Relaxed structures from a DFT study of these cases:
- tricarbonyl(trimethylenemethane)ruthenium adsorbed on a full inhibitor layer of 2,2,6,6-tetramethyl-3,5-heptanedione (enol) (bound by Hthd + OH* → C11H19O2* + H2O; 1.4 per nm²) on amorphous SiO2 with 4.1 OH per nm²
- the reaction O-H* + Ru(tmm)(CO)3 → O-Ru(CO)3(tmm·H)* (Ru(tmm)(CO)3 = tricarbonyl(trimethylenemethane)ruthenium) at a full inhibitor layer of 2,2,6,6-tetramethyl-3,5-heptanedione (enol) (bound by Hthd + OH* → C11H19O2* + H2O; 1.4 per nm²) on amorphous SiO2 with 4.1 OH per nm²
- the reaction Ru(tmm)(CO)3 → Ru(tmm)(CO)2* + CO (Ru(tmm)(CO)3 = tricarbonyl(trimethylenemethane)ruthenium) at a full inhibitor layer of 2,2,6,6-tetramethyl-3,5-heptanedione (enol) (bound by Hthd + OH* → C11H19O2* + H2O; 1.4 per nm²) on amorphous SiO2 with 4.1 OH per nm²
- the reaction [C11H19O2]* + Ru(tmm)(CO)3 → [C11H19O2]Ru(tmm)(CO)2* + CO (Ru(tmm)(CO)3 = tricarbonyl(trimethylenemethane)ruthenium) at a full inhibitor layer of 2,2,6,6-tetramethyl-3,5-heptanedione (enol) (bound by Hthd + OH* → C11H19O2* + H2O; 1.4 per nm²) on amorphous SiO2 with 4.1 OH per nm²
- tricarbonyl(trimethylenemethane)ruthenium adsorbed on a full inhibitor layer of 2,2,6,6-tetramethyl-3,5-heptanedione (enol) (bound by Hthd + OH* → C11H19O2* + H2O; 1.4 per nm²), less one molecule per cell, on amorphous SiO2 with 4.1 OH per nm²
- the reaction O-H* + Ru(tmm)(CO)3 → O-Ru(CO)3(tmm·H)* (Ru(tmm)(CO)3 = tricarbonyl(trimethylenemethane)ruthenium) at a full inhibitor layer of 2,2,6,6-tetramethyl-3,5-heptanedione (enol) (bound by Hthd + OH* → C11H19O2* + H2O; 1.4 per nm²), less one molecule per cell, on amorphous SiO2 with 4.1 OH per nm²
- the reaction Ru(tmm)(CO)3 → Ru(tmm)(CO)2* + CO (Ru(tmm)(CO)3 = tricarbonyl(trimethylenemethane)ruthenium) at a full inhibitor layer of 2,2,6,6-tetramethyl-3,5-heptanedione (enol) (bound by Hthd + OH* → C11H19O2* + H2O; 1.4 per nm²), less one molecule per cell, on amorphous SiO2 with 4.1 OH per nm²
- the reaction [C11H19O2]* + Ru(tmm)(CO)3 → [C11H19O2]Ru(tmm)(CO)2* + CO (Ru(tmm)(CO)3 = tricarbonyl(trimethylenemethane)ruthenium) at a full inhibitor layer of 2,2,6,6-tetramethyl-3,5-heptanedione (enol) (bound by Hthd + OH* → C11H19O2* + H2O; 1.4 per nm²), less one molecule per cell, on amorphous SiO2 with 4.1 OH per nm²

They can include metastable forms and reference structures, such as a clean host or a free molecule. Learned potentials proposed many of the starting structures, and made any amorphous part.

A slab (C22H48O62Si29), relaxed in r2SCAN+rVV10 with the first 34 atoms held:
161
Lattice="12.0481 0 0 -0.1842 12.0409 0 0 0 30" pbc="T T F"
H 6.495 8.504 6
H 1.397 2.37 6.221
H 5.891 4.253 6.189
H 11.44 11.547 6.235
O 0.269 11.591 6.618
O 0.771 2.226 6.933
O 8.161 3.645 7.092
H 10.633 4.226 7.212
Si 6.606 3.958 7.436
Si 6.571 8.685 7.449
Si 0.771 0.764 7.654
O 7.192 10.182 7.744
H 2.94 4.14 7.884
Si 9.444 3.98 8.027
O 5.941 2.668 8.148
O 7.549 7.546 8.092
O 5.076 8.57 8.086
O 2.237 0.405 8.21
O 6.488 5.182 8.481
O 9.145 0.083 8.704
O 11.695 0.874 8.784
O 9.067 5.368 8.81
O 3.884 10.753 8.875
O 9.703 2.679 8.951
Si 7.654 6.183 8.968
Si 7.948 10.878 9.001
Si 3.326 0.06 9.346
Si 10.2 1.178 9.301
Si 4.285 9.267 9.312
O 8.806 9.659 9.647
O 2.968 8.441 9.835
O 6.863 11.426 10.101
O 5.329 9.28 10.562
O 2.308 11.819 10.685
Si 2.996 4.294 9.339
O 3.004 5.89 9.484
O 4.478 1.159 9.665
Si 5.362 2.517 9.661
O 4.364 3.733 9.993
O 1.776 3.611 10.17
O 7.315 6.47 10.519
Si 2.852 7.027 10.589
O 6.563 2.656 10.758
O 10.317 1.052 10.895
Si 9.203 9.498 11.217
O 1.419 6.799 11.321
O 10.687 10.035 11.474
O 11.74 3.183 11.634
O 4.137 7.041 11.593
Si 1.304 3.304 11.695
O 9.024 7.983 11.729
Si 7.092 11.483 11.717
O 9.078 3.133 11.883
Si 4.98 8.405 11.922
O 7.916 0.87 12.047
Si 10.475 2.235 11.988
Si 7.589 2.438 11.994
Si 7.682 7.104 11.954
Si 2.022 0.305 12.129
O 8.178 10.372 12.101
O 2.025 1.935 12.225
O 0.332 11.849 12.319
O 6.417 7.971 12.52
O 1.695 4.572 12.666
Si 1.182 6.12 12.78
Si 11.467 10.609 12.765
O 5.865 11.324 12.768
O 4.003 9.26 12.884
O 8.005 5.967 13.033
O 0.35 9.36 13.22
O 2.754 11.626 13.258
O 10.705 1.635 13.432
O 11.721 6.142 13.387
O 7.016 2.838 13.454
H 9.248 3.891 13.565
O 1.956 7.171 13.773
O 10.479 11.176 13.917
Si 3.379 10.3 13.956
Si 1.161 8.502 14.324
H 5.012 5.498 14.41
Si 5.937 11.39 14.425
O 9.256 4.235 14.475
Si 8.577 5.704 14.522
Si 10.251 0.575 14.637
O 8.726 1.158 14.763
Si 7.342 1.986 14.831
O 6.166 0.877 14.934
Si 11.29 6.541 14.93
O 9.688 6.815 14.925
O 2.282 9.523 14.887
O 7.12 10.47 15.013
O 4.541 10.774 14.955
H 2.369 1.194 15.119
H 5.654 7.857 15.056
H 1.354 2.647 15.185
H 3.491 5.521 15.311
H 7.946 10.867 15.327
C 4.562 5.326 15.387
O 0.051 7.909 15.352
O 7.243 5.863 15.452
O 11.485 1.208 15.639
H 4.713 4.277 15.653
C 2.023 2.008 15.758
H 4.051 7.979 15.802
O 11.697 5.396 15.991
C 5.093 7.715 15.98
H 2.896 2.593 16.05
O 9.523 11.518 16.107
O 7.251 2.897 16.156
H 8.014 3.478 16.301
H 10.93 4.945 16.388
H 8.63 9.054 16.424
C 5.165 6.255 16.458
C 0.09 0.702 16.648
C 6.624 5.899 16.617
H 5.497 8.402 16.728
C 1.342 1.467 17.02
O 9.246 4.815 17.027
H 10.148 8.406 17.053
C 10.195 11.157 17.126
H 0.173 3.276 17.343
C 9.213 8.896 17.33
H 2.404 11.735 17.253
C 11.477 11.67 17.373
H 3.326 6.334 17.554
H 7.517 11.03 17.62
C 2.329 0.6 17.803
C 7.225 5.668 17.824
C 4.374 6.104 17.754
C 0.877 2.651 17.891
H 3.247 1.168 17.96
C 8.559 5.189 17.998
H 8.649 8.223 17.981
H 1.742 3.266 18.148
H 4.428 5.083 18.14
C 9.489 10.208 18.077
H -0.005 11.316 18.215
H 4.719 6.792 18.529
C 8.162 10.874 18.484
H 11.185 5.266 18.631
H 6.614 5.809 18.698
H 1.945 0.318 18.786
H 0.409 2.302 18.814
H 9.939 3.069 18.863
H 8.334 11.839 18.966
H 11.255 9.408 19.077
H 10.467 6.759 19.238
H 7.64 10.225 19.19
C 10.316 9.905 19.326
C 9.156 5.025 19.399
C 10.543 5.682 19.405
H 8.331 3.01 19.599
C 9.302 3.511 19.629
H 10.538 10.807 19.9
H 9.748 9.231 19.971
H 8.117 6.697 20.335
H 11.019 5.521 20.375
C 8.302 5.635 20.508
H 9.752 3.332 20.609
H 7.34 5.13 20.611
H 8.825 5.538 21.462

A slab (C22H48O62Si29), relaxed in r2SCAN+rVV10 with the first 34 atoms held:
161
Lattice="12.0481 0 0 -0.1842 12.0409 0 0 0 30" pbc="T T F"
H 6.495 8.504 6
H 1.397 2.37 6.221
H 5.891 4.253 6.189
H 11.44 11.547 6.235
O 0.269 11.591 6.618
O 0.771 2.226 6.933
O 8.161 3.645 7.092
H 10.633 4.226 7.212
Si 6.606 3.958 7.436
Si 6.571 8.685 7.449
Si 0.771 0.764 7.654
O 7.192 10.182 7.744
H 2.94 4.14 7.884
Si 9.444 3.98 8.027
O 5.941 2.668 8.148
O 7.549 7.546 8.092
O 5.076 8.57 8.086
O 2.237 0.405 8.21
O 6.488 5.182 8.481
O 9.145 0.083 8.704
O 11.695 0.874 8.784
O 9.067 5.368 8.81
O 3.884 10.753 8.875
O 9.703 2.679 8.951
Si 7.654 6.183 8.968
Si 7.948 10.878 9.001
Si 3.326 0.06 9.346
Si 10.2 1.178 9.301
Si 4.285 9.267 9.312
O 8.806 9.659 9.647
O 2.968 8.441 9.835
O 6.863 11.426 10.101
O 5.329 9.28 10.562
O 2.308 11.819 10.685
Si 2.999 4.293 9.337
O 3.016 5.889 9.477
O 4.478 1.158 9.663
Si 5.362 2.515 9.66
O 4.365 3.731 9.994
O 1.777 3.609 10.164
O 7.321 6.463 10.523
Si 2.853 7.024 10.583
O 6.563 2.648 10.755
O 10.315 1.051 10.895
Si 9.203 9.498 11.219
O 1.411 6.788 11.294
O 10.684 10.038 11.492
O 11.739 3.181 11.624
O 4.134 7.042 11.593
Si 1.304 3.3 11.689
O 9.028 7.981 11.727
Si 7.093 11.485 11.718
O 9.074 3.139 11.868
Si 4.979 8.406 11.92
Si 10.47 2.241 11.982
Si 7.588 2.439 11.991
Si 7.682 7.108 11.955
Si 2.02 0.3 12.131
O 7.919 0.871 12.053
O 8.175 10.369 12.101
O 2.025 1.932 12.218
O 0.328 11.852 12.326
O 6.422 7.984 12.509
O 1.692 4.572 12.655
Si 1.173 6.118 12.758
Si 11.453 10.624 12.785
O 5.867 11.328 12.771
O 4.007 9.261 12.884
O 7.991 5.984 13.054
O 0.329 9.378 13.263
O 2.746 11.615 13.264
O 10.686 1.653 13.43
O 7.013 2.847 13.447
O 11.714 6.137 13.372
H 9.243 3.895 13.546
O 1.945 7.181 13.735
O 10.464 11.204 13.931
Si 3.384 10.292 13.963
Si 1.162 8.496 14.329
Si 5.94 11.403 14.427
O 9.26 4.234 14.458
Si 8.589 5.703 14.527
H 5.38 7.197 14.604
Si 10.246 0.608 14.652
O 8.722 1.191 14.793
Si 7.331 2.012 14.837
O 6.162 0.891 14.931
H 4.764 5.563 14.862
Si 11.308 6.51 14.928
O 9.707 6.799 14.946
O 2.3 9.499 14.896
H 2.356 1.358 14.976
O 7.131 10.493 15.023
O 4.55 10.77 14.957
H 1.312 2.778 15.178
C 4.789 6.574 15.275
H 3.772 6.959 15.294
O 0.076 7.87 15.365
H 7.946 10.901 15.352
O 7.288 5.85 15.51
O 11.5 1.255 15.626
C 2.022 2.122 15.679
H 2.895 2.711 15.966
O 11.721 5.342 15.959
O 7.207 2.942 16.145
O 9.55 11.571 16.139
H 7.984 3.494 16.337
H 10.962 4.861 16.335
H 8.755 9.058 16.415
C 0.156 0.72 16.583
H 6.053 8.668 16.557
C 6.778 6.047 16.707
C 5.361 6.598 16.689
C 1.415 1.485 16.934
H 10.299 8.434 17.002
H 2.516 11.764 16.986
O 9.303 4.687 17.054
H 4.399 8.48 17.141
C 10.278 11.173 17.107
C 5.405 8.055 17.187
H 4.48 4.703 17.301
C 9.36 8.896 17.306
C 11.581 11.657 17.287
H 0.241 3.253 17.424
H 3.434 6.115 17.523
C 2.454 0.586 17.608
C 4.461 5.752 17.604
H 7.621 11.002 17.692
H 3.371 1.159 17.757
C 0.975 2.604 17.901
C 7.429 5.805 17.886
C 8.706 5.188 18.029
H 8.823 8.2 17.956
C 9.62 10.201 18.07
H 0.147 11.264 18.077
H 1.845 3.212 18.159
H 5.761 8.114 18.218
C 8.289 10.813 18.532
H 2.124 0.231 18.587
H 11.364 5.21 18.554
H 4.76 5.812 18.651
H 0.551 2.191 18.819
H 6.893 6.086 18.778
H 10.051 3.058 18.911
H 11.431 9.422 19.01
H 10.701 6.75 19.102
H 8.452 11.753 19.066
H 7.795 10.115 19.211
C 10.76 5.683 19.327
C 10.492 9.904 19.29
C 9.36 5.058 19.41
C 9.481 3.553 19.698
H 8.496 3.085 19.755
H 9.955 9.218 19.948
H 10.717 10.808 19.86
H 11.268 5.564 20.287
H 8.449 6.804 20.344
C 8.576 5.735 20.531
H 9.991 3.4 20.652
H 7.589 5.288 20.671
H 9.121 5.626 21.471

A slab (C29H54O65RuSi29), relaxed in r2SCAN+rVV10 with the first 34 atoms held:
178
Lattice="12.0481 0 0 -0.1842 12.0409 0 0 0 35" pbc="T T F"
H 6.495 8.504 6
H 1.397 2.37 6.221
H 5.891 4.253 6.189
H 11.44 11.547 6.236
O 0.269 11.591 6.618
O 0.771 2.226 6.933
O 8.161 3.645 7.092
H 10.633 4.226 7.212
Si 6.606 3.958 7.436
Si 6.571 8.685 7.449
Si 0.771 0.764 7.654
O 7.192 10.182 7.743
H 2.94 4.14 7.884
Si 9.444 3.98 8.027
O 5.941 2.668 8.147
O 7.549 7.546 8.092
O 5.076 8.57 8.086
O 2.237 0.405 8.21
O 6.488 5.182 8.481
O 9.145 0.083 8.704
O 11.695 0.874 8.784
O 9.067 5.368 8.81
O 3.884 10.753 8.875
O 9.703 2.679 8.951
Si 7.654 6.183 8.968
Si 7.948 10.878 9.001
Si 3.326 0.06 9.346
Si 10.2 1.178 9.301
Si 4.285 9.267 9.312
O 8.806 9.659 9.647
O 2.968 8.441 9.835
O 6.863 11.426 10.101
O 5.329 9.28 10.562
O 2.308 11.819 10.685
Si 2.993 4.29 9.33
O 3.032 5.887 9.456
O 4.479 1.155 9.661
Si 5.358 2.514 9.663
O 4.357 3.728 9.988
O 1.761 3.614 10.146
O 7.323 6.445 10.529
Si 2.858 7.019 10.563
O 6.535 2.648 10.79
O 10.292 1.038 10.894
O 1.403 6.789 11.239
Si 9.189 9.492 11.226
O 10.664 10.027 11.531
O 11.705 3.172 11.597
O 4.133 7.033 11.581
Si 1.267 3.295 11.662
O 9.012 7.973 11.735
Si 7.082 11.488 11.719
O 9.05 3.152 11.832
Si 4.97 8.402 11.916
Si 10.433 2.241 11.966
Si 7.579 2.446 12.012
Si 7.67 7.097 11.962
Si 1.994 0.29 12.126
O 7.896 0.876 12.092
O 8.156 10.366 12.099
O 1.974 1.922 12.189
O 0.308 11.831 12.331
O 6.411 7.977 12.501
O 1.634 4.576 12.623
Si 1.145 6.132 12.7
Si 11.421 10.625 12.829
O 5.842 11.332 12.753
O 3.988 9.263 12.863
O 4.35 3.481 13.056
O 7.96 5.979 13.081
O 11.67 6.201 13.262
O 0.271 9.372 13.342
O 2.718 11.614 13.267
O 10.591 1.678 13.427
O 7.078 2.882 13.497
H 9.275 3.848 13.587
C 4.493 4.42 13.66
O 1.941 7.169 13.685
Si 3.371 10.289 13.95
O 10.442 11.247 13.958
Si 1.165 8.462 14.336
Si 5.925 11.427 14.406
O 9.277 4.216 14.485
Si 8.584 5.681 14.537
Si 10.245 0.65 14.702
H 2.394 1.786 14.695
H 5.381 6.86 14.695
O 6.131 0.926 14.898
O 8.715 1.224 14.918
Si 7.322 2.022 14.88
Si 11.322 6.45 14.855
O 2.306 9.472 14.886
O 4.543 10.781 14.929
O 9.728 6.751 14.959
O 7.172 10.576 14.97
H 1.226 3.057 15.111
H 6.21 8.339 15.23
O 0.124 7.757 15.376
H 7.902 11.016 15.426
C 2.023 2.424 15.496
C 5.445 7.604 15.486
O 11.531 1.385 15.57
O 7.368 5.717 15.621
H 4.486 8.118 15.552
O 11.786 5.18 15.736
H 2.847 3.068 15.812
H 11.109 4.503 15.878
O 7.123 2.942 16.227
O 9.679 11.661 16.219
C 0.317 0.81 16.39
H 7.872 3.549 16.426
H 4.828 5 16.394
H 10.384 8.684 16.397
H 2.63 11.865 16.403
H 8.728 9.281 16.514
C 1.571 1.591 16.697
C 7.085 6.269 16.809
C 5.73 6.947 16.836
H 3.683 6.253 16.896
C 10.553 11.203 17.036
C -0.177 11.67 17.032
C 2.707 0.65 17.107
H 3.647 1.201 17.105
C 4.68 5.841 17.074
C 9.606 8.988 17.09
O 9.343 4.439 17.23
H 0.375 3.198 17.55
H 9.327 8.133 17.702
H 0.548 11.24 17.698
O 5.61 11.271 17.69
C 6.242 0.284 17.833
H 6.396 8.763 17.835
C 1.188 2.538 17.853
C 7.889 6.159 17.899
C 5.628 7.995 17.944
H 4.66 8.493 17.873
C 9.064 5.327 18.049
C 10.09 10.127 17.992
H 2.567 0.232 18.106
H 2.05 3.156 18.113
H 11.836 5.445 18.1
H 4.723 5.48 18.102
H 11.121 7.048 18.088
H 8.131 11.034 18.236
C 8.676 1.694 18.411
Ru 6.815 1.974 18.398
H -0.002 9.217 18.357
O 9.809 1.505 18.507
H 4.327 3.394 18.564
H 0.874 1.98 18.738
C 11.298 6.17 18.706
H 7.571 6.721 18.76
H 5.701 7.555 18.941
C 11.217 9.66 18.912
C 8.911 10.595 18.851
C 4.74 2.54 19.086
H 4.075 1.701 19.234
H 10.806 3.55 19.179
H 6.337 4.681 19.243
C 9.996 5.558 19.258
H 8.489 9.725 19.36
H 11.932 6.468 19.545
H 11.597 10.486 19.518
H 10.834 8.902 19.594
H 9.216 11.32 19.604
C 6.703 3.795 19.742
C 10.381 4.229 19.912
H 9.184 7.481 19.931
C 5.792 2.741 20.022
C 9.397 6.484 20.319
H 9.531 3.732 20.38
H 7.55 3.932 20.4
C 6.429 1.521 20.455
H 5.813 0.643 20.613
H 11.13 4.421 20.683
H 8.474 6.078 20.739
H 7.298 1.596 21.098
H 10.111 6.597 21.137

A slab (C28H54O64RuSi29), relaxed in r2SCAN+rVV10 with the first 34 atoms held:
176
Lattice="12.0481 0 0 -0.1842 12.0409 0 0 0 35" pbc="T T F"
H 6.495 8.504 6
H 1.397 2.37 6.221
H 5.891 4.253 6.189
H 11.44 11.547 6.236
O 0.269 11.591 6.618
O 0.771 2.226 6.933
O 8.161 3.645 7.092
H 10.633 4.226 7.212
Si 6.606 3.958 7.436
Si 6.571 8.685 7.449
Si 0.771 0.764 7.654
O 7.192 10.182 7.743
H 2.94 4.14 7.884
Si 9.444 3.98 8.027
O 5.941 2.668 8.147
O 7.549 7.546 8.092
O 5.076 8.57 8.086
O 2.237 0.405 8.21
O 6.488 5.182 8.481
O 9.145 0.083 8.704
O 11.695 0.874 8.784
O 9.067 5.368 8.81
O 3.884 10.753 8.875
O 9.703 2.679 8.951
Si 7.654 6.183 8.968
Si 7.948 10.878 9.001
Si 3.326 0.06 9.346
Si 10.2 1.178 9.301
Si 4.285 9.267 9.312
O 8.806 9.659 9.647
O 2.968 8.441 9.835
O 6.863 11.426 10.101
O 5.329 9.28 10.562
O 2.308 11.819 10.685
Si 2.988 4.292 9.333
O 3.022 5.889 9.461
O 4.479 1.155 9.66
Si 5.355 2.515 9.663
O 4.35 3.724 9.994
O 1.755 3.62 10.153
O 7.327 6.455 10.528
Si 2.859 7.02 10.57
O 6.533 2.646 10.788
O 10.294 1.046 10.894
Si 9.196 9.499 11.225
O 1.414 6.793 11.269
O 10.67 10.042 11.521
O 11.718 3.168 11.627
O 4.139 7.032 11.581
Si 1.282 3.3 11.677
O 9.018 7.98 11.736
Si 7.083 11.488 11.716
O 9.044 3.152 11.844
Si 4.971 8.402 11.915
Si 10.433 2.244 11.972
Si 7.57 2.445 12.016
Si 7.675 7.104 11.962
Si 2.009 0.296 12.129
O 7.894 0.875 12.094
O 8.162 10.371 12.095
O 2.012 1.93 12.188
O 0.317 11.852 12.336
O 6.411 7.978 12.51
O 1.666 4.575 12.639
Si 1.163 6.127 12.728
O 5.832 11.325 12.735
Si 11.432 10.635 12.818
O 3.983 9.253 12.865
O 7.971 5.985 13.078
O 11.687 6.184 13.296
O 0.293 9.382 13.312
O 2.732 11.616 13.269
O 10.574 1.669 13.428
O 7.042 2.861 13.498
H 9.263 3.851 13.584
O 1.94 7.172 13.722
Si 3.374 10.284 13.953
O 10.454 11.244 13.955
Si 1.156 8.48 14.339
Si 5.937 11.396 14.388
O 9.254 4.208 14.487
Si 8.582 5.679 14.537
H 2.312 1.904 14.611
Si 10.248 0.642 14.705
H 5.621 7.334 14.765
O 6.139 0.886 14.905
O 8.714 1.201 14.935
Si 7.316 1.994 14.874
Si 11.318 6.47 14.878
O 2.299 9.486 14.893
O 7.201 10.536 14.888
O 4.559 10.754 14.928
O 9.719 6.753 14.967
H 1.16 3.155 15.118
C 1.98 2.519 15.445
O 0.086 7.81 15.373
H 7.911 10.944 15.399
H 4.881 5.07 15.499
O 11.525 1.408 15.564
O 7.345 5.723 15.597
H 2.815 3.16 15.735
O 11.782 5.224 15.788
C 5.391 7.733 15.751
H 4.353 8.067 15.754
H 6.03 8.599 15.934
H 11.076 4.629 16.087
O 7.111 2.909 16.226
O 9.732 11.634 16.23
C 0.35 0.839 16.343
H 2.689 11.974 16.26
H 7.85 3.528 16.406
H 9.905 8.687 16.428
C 4.659 5.459 16.493
H 3.616 5.785 16.511
C 1.589 1.649 16.64
C 6.989 6.149 16.813
C 5.566 6.662 16.831
C 2.758 0.728 16.996
H 3.686 1.3 17
H 8.441 9.514 16.968
C 10.649 11.181 17.003
C -0.09 11.669 16.952
O 9.375 4.5 17.199
H 4.787 4.646 17.212
C 9.391 9.092 17.298
H 0.358 3.182 17.575
H 0.67 11.233 17.572
O 6.081 11.04 17.675
C 6.563 0.105 17.816
C 1.216 2.559 17.828
C 7.782 6.065 17.916
H 2.644 0.269 17.98
H 11.066 6.992 18.041
H 9.163 8.271 17.974
H 0.071 9.01 17.975
C 10.241 10.138 18.024
H 2.058 3.216 18.055
C 9.02 5.33 18.051
H 4.127 7.586 18.121
H 11.793 5.401 18.18
C 5.163 7.249 18.182
O 9.965 1.652 18.315
C 8.818 1.757 18.295
Ru 6.941 1.855 18.37
H 5.776 8.116 18.438
H 0.973 1.974 18.718
H 4.286 2.959 18.661
C 11.236 6.161 18.722
C 11.462 9.506 18.692
H 8.511 11.271 18.729
H 7.394 6.54 18.801
H 5.224 6.518 18.992
C 4.835 2.161 19.146
C 9.393 10.782 19.132
H 6.127 4.472 19.193
H -0.012 10.25 19.246
H 4.293 1.24 19.311
H 10.77 3.582 19.276
C 9.924 5.578 19.277
H 11.123 8.763 19.411
H 11.85 6.517 19.552
C 6.639 3.663 19.698
H 9.967 11.512 19.703
H 9.064 9.992 19.811
H 9.08 7.51 19.89
C 5.892 2.5 20.033
C 10.296 4.265 19.973
H 7.48 3.943 20.316
C 9.313 6.53 20.307
C 6.701 1.378 20.443
H 9.436 3.762 20.414
H 6.21 0.431 20.637
H 8.399 6.121 20.745
H 11.005 4.488 20.774
H 7.583 1.572 21.043
H 10.028 6.68 21.119

A slab (C29H54O65RuSi29), relaxed in r2SCAN+rVV10 with the first 34 atoms held:
178
Lattice="12.0481 0 0 -0.1842 12.0409 0 0 0 35" pbc="T T F"
H 6.495 8.504 6
H 1.397 2.37 6.221
H 5.891 4.253 6.189
H 11.44 11.547 6.236
O 0.269 11.591 6.618
O 0.771 2.226 6.933
O 8.161 3.645 7.092
H 10.633 4.226 7.212
Si 6.606 3.958 7.436
Si 6.571 8.685 7.449
Si 0.771 0.764 7.654
O 7.192 10.182 7.743
H 2.94 4.14 7.884
Si 9.444 3.98 8.027
O 5.941 2.668 8.147
O 7.549 7.546 8.092
O 5.076 8.57 8.086
O 2.237 0.405 8.21
O 6.488 5.182 8.481
O 9.145 0.083 8.704
O 11.695 0.874 8.784
O 9.067 5.368 8.81
O 3.884 10.753 8.875
O 9.703 2.679 8.951
Si 7.654 6.183 8.968
Si 7.948 10.878 9.001
Si 3.326 0.06 9.346
Si 10.2 1.178 9.301
Si 4.285 9.267 9.312
O 8.806 9.659 9.647
O 2.968 8.441 9.835
O 6.863 11.426 10.101
O 5.329 9.28 10.562
O 2.308 11.819 10.685
Si 3.006 4.292 9.336
O 3.034 5.889 9.465
O 4.478 1.157 9.662
Si 5.363 2.512 9.658
O 4.37 3.729 9.997
O 1.785 3.617 10.168
O 7.331 6.438 10.54
Si 2.861 7.021 10.572
O 6.573 2.642 10.742
O 10.302 1.049 10.895
Si 9.203 9.48 11.219
O 1.417 6.791 11.272
O 10.691 9.996 11.493
O 11.727 3.193 11.594
O 4.134 7.039 11.591
Si 1.291 3.305 11.686
O 9.005 7.966 11.743
Si 7.097 11.476 11.712
O 9.073 3.142 11.87
Si 4.958 8.417 11.919
Si 10.468 2.247 11.972
Si 7.59 2.442 11.983
Si 7.653 7.105 11.977
Si 2.003 0.295 12.132
O 7.897 0.869 12.081
O 8.19 10.373 12.092
O 1.993 1.929 12.219
O 0.317 11.825 12.321
O 6.4 8 12.507
O 1.661 4.579 12.657
Si 1.163 6.135 12.735
O 5.856 11.273 12.733
Si 11.428 10.612 12.795
O 3.96 9.269 12.857
O 7.89 6.024 13.155
O 11.686 6.208 13.292
O 0.294 9.376 13.317
O 2.731 11.63 13.277
O 10.71 1.669 13.419
O 7.01 2.883 13.428
H 9.275 3.914 13.636
O 1.946 7.176 13.729
O 10.398 11.214 13.892
Si 3.37 10.3 13.96
H 5.804 5.299 14.073
H 4.09 5.623 14.299
Si 1.165 8.488 14.349
Si 5.955 11.349 14.384
O 9.291 4.3 14.526
Si 10.243 0.618 14.637
Si 8.567 5.756 14.597
O 8.756 1.319 14.789
Si 7.307 2.015 14.798
C 4.99 5.253 14.793
O 6.189 0.845 14.852
Si 11.303 6.538 14.866
O 9.717 6.862 14.901
O 2.301 9.497 14.899
O 4.563 10.745 14.935
H 2.001 1.615 15.045
H 6.206 7.781 14.986
O 7.166 10.458 14.953
H 4.829 4.206 15.058
H 4.45 7.886 15.148
H 7.973 10.855 15.317
O 0.103 7.832 15.393
O 11.61 1.14 15.531
H 1.353 3.158 15.616
H 11.204 4.496 15.63
C 5.368 7.59 15.655
O 11.729 5.288 15.808
C 1.922 2.273 15.909
O 7.633 5.811 15.915
C 5.246 6.107 16.045
O 7.104 2.954 16.088
O 9.497 11.654 16.117
H 2.928 2.588 16.186
H 3.141 6.244 16.408
H 5.486 8.221 16.539
H 6.349 2.722 16.645
H 1.829 11.601 16.596
C 6.558 5.71 16.702
C 11.934 1.09 16.788
H 9.193 4.024 16.896
C 4.035 5.957 16.967
H 8.223 9.598 17.038
C 1.287 1.562 17.105
H 7.069 11.879 17.205
H 3.899 4.925 17.299
C 2.085 0.275 17.418
H 9.023 6.759 17.439
C 9.774 11.86 17.354
H 3.135 0.534 17.553
C 11.081 0.558 17.736
O 4.919 2.162 17.778
H 10.719 4.022 17.812
H 4.101 6.604 17.843
C 9.632 3.959 17.888
C 6.623 5.331 18.008
C 8.648 9.758 18.027
H 0.81 3.444 18.092
H 9.607 9.241 18.076
H 10.607 6.505 18.171
C 7.478 11.987 18.209
C 1.304 2.497 18.32
H 9.374 2.979 18.297
H 1.534 11.833 18.326
H 7.772 1.012 18.429
C 9.53 6.465 18.353
C 8.821 11.246 18.358
H 5.651 5.254 18.479
H 2.343 2.713 18.577
H 11.348 0.619 18.777
C 5.101 2.591 18.847
C 9.146 5.068 18.837
H 7.978 9.305 18.76
C 7.636 4.894 18.948
H 6.762 11.571 18.92
H 9.292 7.196 19.127
H 0.829 2.057 19.198
C 9.31 11.393 19.798
H 3.143 4.922 19.904
O 7.252 4.302 19.98
H 10.265 10.886 19.955
H 9.595 0.399 20.09
H 10.879 4.977 20.099
C 9.8 4.836 20.202
Ru 5.426 3.277 20.536
H 8.576 10.945 20.469
H 9.613 3.83 20.576
C 3.996 5.02 20.566
H 4.489 5.986 20.57
H 2.699 2.727 20.922
H 9.431 5.543 20.946
C 6.342 1.754 21.161
O 6.801 0.781 21.575
C 3.554 2.88 21.569
C 4.039 4.226 21.751
H 3.637 2.188 22.398
C 5.225 4.315 22.531
H 5.77 5.252 22.557
H 5.344 3.662 23.386
O 9.905 1.555 25.366
C 10.255 1.734 26.421
